Relaxed structures from a DFT study of 1-dimethylamino-2-methyl-2-propanol adsorbed on bare Cu(111)

They can include metastable forms and reference structures, such as a clean host or a free molecule. Learned potentials proposed many of the starting structures, and made any amorphous part.

A slab (C6Cu64H15NO), relaxed in r2SCAN+rVV10 with the first 32 atoms held:
87
Lattice="10.07 0 0 -5.035 8.7209 0 0 0 27" pbc="T T F"
Cu 0 1.454 5
Cu 2.518 1.454 5
Cu 5.035 1.454 5
Cu 7.553 1.454 5
Cu -1.259 3.634 5
Cu 1.259 3.634 5
Cu 3.776 3.634 5
Cu 6.294 3.634 5
Cu -2.518 5.814 5
Cu 0 5.814 5
Cu 2.518 5.814 5
Cu 5.035 5.814 5
Cu -3.776 7.994 5
Cu -1.259 7.994 5
Cu 1.259 7.994 5
Cu 3.776 7.994 5
Cu 1.259 0.727 7.056
Cu 3.776 0.727 7.056
Cu 6.294 0.727 7.056
Cu 8.811 0.727 7.056
Cu 0 2.907 7.056
Cu 2.518 2.907 7.056
Cu 5.035 2.907 7.056
Cu 7.553 2.907 7.056
Cu -1.259 5.087 7.056
Cu 1.259 5.087 7.056
Cu 3.776 5.087 7.056
Cu 6.294 5.087 7.056
Cu -2.518 7.267 7.056
Cu 0 7.267 7.056
Cu 2.518 7.267 7.056
Cu 5.035 7.267 7.056
Cu 2.496 0.018 9.104
Cu 7.494 0.012 9.129
Cu 10.032 0.028 9.076
Cu 1.216 2.204 9.083
Cu 3.741 2.2 9.085
Cu 6.259 2.202 9.088
Cu 8.777 2.2 9.091
Cu -0.036 4.381 9.088
Cu 2.478 4.378 9.086
Cu 4.998 4.38 9.094
Cu 7.518 4.379 9.092
Cu -1.295 6.575 9.112
Cu 1.222 6.583 9.127
Cu 3.741 6.562 9.085
Cu 6.258 6.563 9.088
Cu 5.008 0.007 9.156
Cu -0.044 1.482 11.133
Cu 2.454 1.51 11.088
Cu 4.99 1.517 11.1
Cu 7.514 1.497 11.109
Cu -1.303 3.658 11.131
Cu 1.21 3.661 11.134
Cu 3.729 3.665 11.131
Cu 6.248 3.666 11.132
Cu -2.576 5.828 11.109
Cu -0.043 5.814 11.105
Cu 2.484 5.819 11.097
Cu 4.993 5.838 11.119
Cu -3.842 8.024 11.099
Cu 3.752 8.025 11.095
Cu -1.311 8.009 11.187
Cu 1.227 8.016 11.332
O -1.452 8.412 13.318
H -2.376 8.704 13.372
H 3.424 7.92 13.495
H -1.98 5.807 13.598
H 2.652 6.326 13.607
H 7.218 1.148 13.735
H 0.288 6.184 13.689
N 1.323 7.969 13.668
H 5.462 1.141 13.925
C 2.623 7.353 13.979
C 6.378 0.619 14.193
C 0.305 7.096 14.297
C -2.053 6.385 14.525
C -1.135 7.601 14.471
H -3.093 6.696 14.654
H 2.796 7.347 15.067
H 6.515 0.626 15.286
H 0.649 6.807 15.303
H -1.782 5.735 15.36
H 4.281 0.641 15.709
C -1.348 8.452 15.722
H 2.634 0.012 15.794
H -1.094 7.879 16.616

A slab (C6Cu64H15NO), relaxed in r2SCAN+rVV10 with the first 32 atoms held:
87
Lattice="10.07 0 0 -5.035 8.7209 0 0 0 27" pbc="T T F"
Cu 0 1.454 5
Cu 2.518 1.454 5
Cu 5.035 1.454 5
Cu 7.553 1.454 5
Cu -1.259 3.634 5
Cu 1.259 3.634 5
Cu 3.776 3.634 5
Cu 6.294 3.634 5
Cu -2.518 5.814 5
Cu 0 5.814 5
Cu 2.518 5.814 5
Cu 5.035 5.814 5
Cu -3.776 7.994 5
Cu -1.259 7.994 5
Cu 1.259 7.994 5
Cu 3.776 7.994 5
Cu 1.259 0.727 7.056
Cu 3.776 0.727 7.056
Cu 6.294 0.727 7.056
Cu 8.811 0.727 7.056
Cu 0 2.907 7.056
Cu 2.518 2.907 7.056
Cu 5.035 2.907 7.056
Cu 7.553 2.907 7.056
Cu -1.259 5.087 7.056
Cu 1.259 5.087 7.056
Cu 3.776 5.087 7.056
Cu 6.294 5.087 7.056
Cu -2.518 7.267 7.056
Cu 0 7.267 7.056
Cu 2.518 7.267 7.056
Cu 5.035 7.267 7.056
Cu 2.481 0.02 9.094
Cu 5 0.022 9.098
Cu 7.519 0.02 9.093
Cu 10.034 0.02 9.095
Cu 1.223 2.198 9.09
Cu 3.741 2.2 9.097
Cu 6.258 2.201 9.1
Cu 8.777 2.194 9.087
Cu -0.036 4.397 9.115
Cu 2.484 4.382 9.092
Cu 5 4.383 9.097
Cu 7.515 4.382 9.09
Cu -1.283 6.557 9.121
Cu 1.21 6.557 9.123
Cu 3.742 6.564 9.092
Cu 6.256 6.566 9.089
Cu -0.043 1.476 11.128
Cu 2.472 1.481 11.136
Cu 4.991 1.486 11.138
Cu 7.508 1.477 11.136
Cu -1.319 3.632 11.089
Cu 1.227 3.64 11.103
Cu 3.739 3.656 11.127
Cu 6.246 3.659 11.135
Cu -2.59 5.837 11.101
Cu 2.498 5.843 11.112
Cu 4.991 5.842 11.134
Cu -3.823 8.023 11.128
Cu -1.309 8.046 11.117
Cu 1.226 8.044 11.121
Cu 3.736 8.023 11.133
Cu -0.023 5.852 11.222
H -0.932 4.811 13.321
O -0.457 5.695 13.257
H 2.247 5.806 13.663
H 1.648 4.157 13.83
H -0.976 1.746 14.035
H 7.006 2.849 14.174
C 1.667 5.138 14.31
H 0.903 7.74 14.314
H 0.507 2.546 14.548
C 0.266 5.697 14.509
N -1.231 3.728 14.647
H 6.905 4.537 14.677
C -0.555 2.442 14.764
C 7.405 3.588 14.873
C 0.321 7.127 15.008
H -0.684 7.546 15.078
H 2.191 5.052 15.266
C -0.615 4.806 15.431
H -0.671 2.014 15.773
H -1.413 5.432 15.837
H 7.176 3.263 15.9
H 0.798 7.172 15.99
H -0.028 4.419 16.272

A slab (C6Cu64H15NO), relaxed in r2SCAN+rVV10 with the first 32 atoms held:
87
Lattice="10.07 0 0 -5.035 8.7209 0 0 0 27" pbc="T T F"
Cu 0 1.454 5
Cu 2.518 1.454 5
Cu 5.035 1.454 5
Cu 7.553 1.454 5
Cu -1.259 3.634 5
Cu 1.259 3.634 5
Cu 3.776 3.634 5
Cu 6.294 3.634 5
Cu -2.518 5.814 5
Cu 0 5.814 5
Cu 2.518 5.814 5
Cu 5.035 5.814 5
Cu -3.776 7.994 5
Cu -1.259 7.994 5
Cu 1.259 7.994 5
Cu 3.776 7.994 5
Cu 1.259 0.727 7.056
Cu 3.776 0.727 7.056
Cu 6.294 0.727 7.056
Cu 8.811 0.727 7.056
Cu 0 2.907 7.056
Cu 2.518 2.907 7.056
Cu 5.035 2.907 7.056
Cu 7.553 2.907 7.056
Cu -1.259 5.087 7.056
Cu 1.259 5.087 7.056
Cu 3.776 5.087 7.056
Cu 6.294 5.087 7.056
Cu -2.518 7.267 7.056
Cu 0 7.267 7.056
Cu 2.518 7.267 7.056
Cu 5.035 7.267 7.056
Cu 2.481 0.022 9.1
Cu 4.996 0.019 9.103
Cu 7.512 0.021 9.099
Cu 10.031 0.024 9.091
Cu 1.219 2.204 9.091
Cu 3.736 2.203 9.095
Cu 6.256 2.204 9.093
Cu 8.775 2.203 9.092
Cu -0.039 4.385 9.1
Cu 2.479 4.381 9.096
Cu 4.996 4.383 9.099
Cu 7.514 4.382 9.097
Cu -1.296 6.565 9.104
Cu 1.217 6.565 9.105
Cu 3.739 6.562 9.095
Cu 6.254 6.563 9.096
Cu -0.047 1.483 11.122
Cu 2.464 1.49 11.121
Cu 4.986 1.494 11.116
Cu 7.505 1.489 11.119
Cu -1.31 3.66 11.127
Cu 1.211 3.66 11.127
Cu 3.728 3.663 11.135
Cu 6.244 3.662 11.137
Cu -2.577 5.836 11.12
Cu -0.05 5.839 11.141
Cu 2.477 5.837 11.121
Cu 4.985 5.841 11.133
Cu -3.833 8.022 11.122
Cu -1.314 8.025 11.14
Cu 1.214 8.025 11.143
Cu 3.734 8.021 11.12
H 1.199 8.149 13.219
H -1.337 8.165 13.179
H -0.144 5.882 13.289
H 6.008 1.877 13.48
H 8.221 0.911 13.59
C 1.16 8.028 14.346
C -1.263 8.155 14.309
O 5.737 1.724 14.401
C -0.163 6.039 14.404
H 3.808 0.475 14.617
H 1.956 7.321 14.593
C 8.016 0.965 14.667
N -0.092 7.437 14.728
H -2.163 7.662 14.677
H 0.687 5.497 14.818
H -1.096 5.607 14.767
C 6.546 0.68 14.954
H 8.266 1.971 15.007
H 8.671 0.248 15.167
C 6.271 0.695 16.45
H 5.208 0.56 16.646
H 6.589 1.65 16.867
H 1.781 8.611 16.945

A slab (C6Cu64H15NO), relaxed in r2SCAN+rVV10 with the first 32 atoms held:
87
Lattice="10.07 0 0 -5.035 8.7209 0 0 0 27" pbc="T T F"
Cu 0 1.454 5
Cu 2.518 1.454 5
Cu 5.035 1.454 5
Cu 7.553 1.454 5
Cu -1.259 3.634 5
Cu 1.259 3.634 5
Cu 3.776 3.634 5
Cu 6.294 3.634 5
Cu -2.518 5.814 5
Cu 0 5.814 5
Cu 2.518 5.814 5
Cu 5.035 5.814 5
Cu -3.776 7.994 5
Cu -1.259 7.994 5
Cu 1.259 7.994 5
Cu 3.776 7.994 5
Cu 1.259 0.727 7.056
Cu 3.776 0.727 7.056
Cu 6.294 0.727 7.056
Cu 8.811 0.727 7.056
Cu 0 2.907 7.056
Cu 2.518 2.907 7.056
Cu 5.035 2.907 7.056
Cu 7.553 2.907 7.056
Cu -1.259 5.087 7.056
Cu 1.259 5.087 7.056
Cu 3.776 5.087 7.056
Cu 6.294 5.087 7.056
Cu -2.518 7.267 7.056
Cu 0 7.267 7.056
Cu 2.518 7.267 7.056
Cu 5.035 7.267 7.056
Cu 2.478 0.022 9.09
Cu 5 0.023 9.091
Cu 7.517 0.019 9.092
Cu 10.028 0.018 9.085
Cu 1.219 2.203 9.094
Cu 3.739 2.203 9.097
Cu 6.258 2.203 9.092
Cu 8.773 2.202 9.092
Cu -0.037 4.381 9.097
Cu 2.481 4.384 9.097
Cu 4.996 4.382 9.09
Cu 7.515 4.395 9.125
Cu -1.308 6.554 9.12
Cu 1.22 6.562 9.096
Cu 3.737 6.565 9.086
Cu 6.267 6.555 9.115
Cu -0.044 1.469 11.118
Cu 2.47 1.484 11.124
Cu 4.988 1.484 11.129
Cu 7.499 1.472 11.116
Cu -1.295 3.644 11.117
Cu 1.224 3.657 11.128
Cu 3.728 3.661 11.134
Cu 6.229 3.652 11.113
Cu -0.031 5.84 11.124
Cu 2.474 5.844 11.13
Cu 4.965 5.84 11.107
Cu -3.836 8.036 11.109
Cu -1.301 8.042 11.101
Cu 1.215 8.024 11.125
Cu 3.729 8.02 11.133
Cu -2.565 5.848 11.229
H -1.106 3.28 13.131
H -0.35 5.747 13.265
O -2.811 5.871 13.484
H 6.402 6.32 13.537
H -1.207 8.102 13.456
H 1.27 3.856 13.709
C -1.334 3.383 14.229
H 7.692 3.671 14.307
H -2.733 8.377 14.306
C -0.591 5.692 14.363
C -1.763 7.877 14.375
C -1.945 6.376 14.547
H -1.181 2.395 14.666
C 0.924 3.906 14.764
N -0.456 4.341 14.851
H 0.166 6.302 14.862
H 1.027 2.911 15.199
H -1.211 8.299 15.217
H 1.574 4.6 15.299
C -2.587 6.062 15.891
H -2.785 4.997 16
H -3.527 6.611 15.991
H -1.925 6.369 16.702

The free adsorbate (C6H15NO), relaxed in r2SCAN+rVV10:
23
C6H15NO
C 1.396 1.538 -0.163
N 1.3 0.196 -0.698
C 2.595 -0.453 -0.694
C 0.332 -0.653 -0.03
C -1.136 -0.177 -0.014
C -1.463 0.707 1.192
C -2.031 -1.415 0.025
O -1.358 0.541 -1.231
H 0.466 2.073 -0.34
H 2.194 2.068 -0.683
H 1.627 1.555 0.92
H 2.521 -1.434 -1.167
H 3 -0.596 0.326
H 3.308 0.148 -1.26
H 0.367 -1.616 -0.547
H 0.622 -0.849 1.024
H -1.327 0.153 2.122
H -0.84 1.598 1.229
H -2.508 1.024 1.143
H -3.082 -1.126 0.112
H -1.901 -1.996 -0.888
H -1.788 -2.048 0.882
H -2.294 0.765 -1.26

A slab (C6Cu64H15NO), relaxed in rev-vdW-DF2 with the first 32 atoms held:
87
Lattice="10.204 0 0 -5.102 8.8369 0 0 0 27.3591" pbc="T T F"
Cu 0 1.473 5.066
Cu 2.551 1.473 5.066
Cu 5.102 1.473 5.066
Cu 7.653 1.473 5.066
Cu -1.276 3.682 5.066
Cu 1.276 3.682 5.066
Cu 3.826 3.682 5.066
Cu 6.378 3.682 5.066
Cu -2.551 5.891 5.066
Cu 0 5.891 5.066
Cu 2.551 5.891 5.066
Cu 5.102 5.891 5.066
Cu -3.826 8.1 5.066
Cu -1.276 8.1 5.066
Cu 1.276 8.1 5.066
Cu 3.826 8.1 5.066
Cu 1.276 0.737 7.15
Cu 3.826 0.737 7.15
Cu 6.378 0.737 7.15
Cu 8.928 0.737 7.15
Cu 0 2.946 7.15
Cu 2.551 2.946 7.15
Cu 5.102 2.946 7.15
Cu 7.653 2.946 7.15
Cu -1.276 5.155 7.15
Cu 1.276 5.155 7.15
Cu 3.826 5.155 7.15
Cu 6.378 5.155 7.15
Cu -2.551 7.364 7.15
Cu 0 7.364 7.15
Cu 2.552 7.364 7.15
Cu 5.102 7.364 7.15
Cu 2.532 0.015 9.223
Cu 7.596 0.01 9.246
Cu 10.169 0.026 9.195
Cu 1.236 2.231 9.203
Cu 3.794 2.227 9.204
Cu 6.346 2.229 9.206
Cu 8.897 2.226 9.209
Cu -0.032 4.436 9.206
Cu 2.515 4.434 9.205
Cu 5.067 4.436 9.213
Cu 7.621 4.434 9.21
Cu 3.794 6.646 9.203
Cu 6.344 6.648 9.206
Cu -1.308 6.659 9.228
Cu 1.241 6.669 9.245
Cu 5.078 0.004 9.273
Cu 2.494 1.523 11.239
Cu 5.062 1.53 11.246
Cu 2.522 5.895 11.244
Cu -3.886 8.127 11.249
Cu 3.805 8.128 11.24
Cu -0.039 1.497 11.282
Cu 7.619 1.511 11.256
Cu -1.315 3.702 11.279
Cu 1.233 3.705 11.282
Cu 3.784 3.71 11.28
Cu 6.337 3.71 11.279
Cu -2.604 5.901 11.252
Cu -0.037 5.887 11.251
Cu 5.064 5.913 11.269
Cu -1.319 8.108 11.329
Cu 1.246 8.119 11.484
O -1.471 8.496 13.519
H -2.415 8.761 13.558
H 3.433 8.046 13.712
H -1.979 5.872 13.78
H 2.67 6.435 13.818
H 7.264 1.157 13.94
H 0.299 6.271 13.888
N 1.324 8.073 13.892
H 5.496 1.125 14.136
C 2.632 7.467 14.198
C 6.428 0.614 14.408
C 0.304 7.187 14.506
C -2.055 6.444 14.72
C -1.149 7.676 14.675
H -3.106 6.74 14.86
H 2.81 7.455 15.295
H 6.568 0.634 15.509
H 0.645 6.889 15.522
H -1.77 5.783 15.553
H 4.316 0.604 15.934
C -1.377 8.519 15.936
H -2.441 8.794 16.006
H -1.121 7.938 16.835

A slab (C6Cu64H15NO), relaxed in vdW-DF2 with the first 32 atoms held:
87
Lattice="10.6168 0 0 -5.3084 9.1944 0 0 0 28.4661" pbc="T T F"
Cu 0 1.533 5.271
Cu 2.655 1.533 5.271
Cu 5.308 1.533 5.271
Cu 7.963 1.533 5.271
Cu -1.327 3.831 5.271
Cu 1.327 3.831 5.271
Cu 3.981 3.831 5.271
Cu 6.636 3.831 5.271
Cu -2.655 6.13 5.271
Cu 0 6.13 5.271
Cu 2.655 6.13 5.271
Cu 5.308 6.13 5.271
Cu -3.981 8.428 5.271
Cu -1.327 8.428 5.271
Cu 1.327 8.428 5.271
Cu 3.981 8.428 5.271
Cu 1.327 0.766 7.439
Cu 3.981 0.766 7.439
Cu 6.636 0.766 7.439
Cu 9.289 0.766 7.439
Cu 0 3.065 7.439
Cu 2.655 3.065 7.439
Cu 5.308 3.065 7.439
Cu 7.963 3.065 7.439
Cu -1.327 5.363 7.439
Cu 1.327 5.363 7.439
Cu 3.981 5.363 7.439
Cu 6.636 5.363 7.439
Cu -2.655 7.662 7.439
Cu 0 7.662 7.439
Cu 2.655 7.662 7.439
Cu 5.308 7.662 7.439
Cu 2.644 0.01 9.597
Cu 5.29 0.003 9.633
Cu 7.922 0.006 9.609
Cu 10.594 0.02 9.569
Cu 1.297 2.314 9.574
Cu 3.959 2.312 9.576
Cu 6.616 2.313 9.578
Cu 9.268 2.311 9.583
Cu -0.023 4.609 9.577
Cu 2.629 4.607 9.577
Cu 5.285 4.611 9.586
Cu 7.941 4.608 9.582
Cu -1.349 6.921 9.601
Cu 1.304 6.926 9.607
Cu 3.96 6.909 9.576
Cu 6.612 6.91 9.58
Cu -0.022 1.547 11.748
Cu 2.613 1.574 11.702
Cu 5.29 1.581 11.71
Cu 7.947 1.555 11.728
Cu -1.349 3.841 11.746
Cu 1.302 3.845 11.748
Cu 3.958 3.849 11.746
Cu 6.614 3.849 11.746
Cu -2.687 6.13 11.721
Cu -0.017 6.117 11.719
Cu 2.643 6.125 11.71
Cu 5.288 6.143 11.738
Cu -4.019 8.446 11.72
Cu 3.976 8.445 11.711
Cu -1.348 8.425 11.785
Cu 1.318 8.436 11.87
H 3.009 0.091 14.209
O -1.396 8.916 14.181
H 3.456 8.165 14.474
H -2.084 6.339 14.563
H 2.583 6.628 14.568
H 7.657 1.016 14.743
N 1.363 8.358 14.723
H 0.237 6.62 14.768
H 5.907 1.128 14.933
C 2.639 7.641 14.972
C 6.787 0.556 15.216
C 0.27 7.552 15.341
C -1.173 8.132 15.414
C -2.168 6.952 15.462
H -3.195 7.32 15.532
H 2.862 7.579 16.051
H 6.924 0.598 16.31
H -1.974 6.32 16.334
H 0.544 7.281 16.377
H 2.861 0.208 16.633
H 4.549 0.731 16.623
C -1.41 9.054 16.632
H -1.242 8.504 17.561

The free adsorbate (C6H15NO), relaxed in rev-vdW-DF2:
23
C6H15NO
C 1.595 -1.534 -0.287
N 1.236 -0.222 0.239
C 2.424 0.612 0.389
C 0.172 0.436 -0.53
C -1.186 0.371 0.202
C -1.758 -1.049 0.248
C -2.172 1.329 -0.452
O -0.975 0.842 1.542
H 0.705 -2.166 -0.387
H 2.293 -2.032 0.401
H 2.083 -1.464 -1.285
H 2.151 1.574 0.842
H 2.931 0.811 -0.581
H 3.144 0.111 1.052
H 0.426 1.501 -0.644
H 0.085 0.009 -1.55
H -1.909 -1.459 -0.763
H -1.088 -1.72 0.803
H -2.726 -1.037 0.769
H -3.127 1.318 0.092
H -1.778 2.355 -0.437
H -2.365 1.038 -1.496
H -0.161 0.377 1.832

The free adsorbate (C6H15NO), relaxed in vdW-DF2:
23
C6H15NO
C 1.624 -1.553 -0.331
N 1.253 -0.242 0.235
C 2.449 0.606 0.409
C 0.175 0.437 -0.532
C -1.197 0.38 0.2
C -1.771 -1.051 0.276
C -2.192 1.333 -0.476
O -1.005 0.891 1.557
H 0.742 -2.185 -0.427
H 2.331 -2.05 0.335
H 2.092 -1.459 -1.327
H 2.168 1.546 0.883
H 2.952 0.832 -0.548
H 3.163 0.093 1.056
H 0.436 1.492 -0.648
H 0.079 0.011 -1.542
H -1.919 -1.473 -0.723
H -1.102 -1.708 0.835
H -2.732 -1.032 0.791
H -3.139 1.333 0.068
H -1.801 2.352 -0.482
H -2.385 1.024 -1.506
H -0.221 0.422 1.897
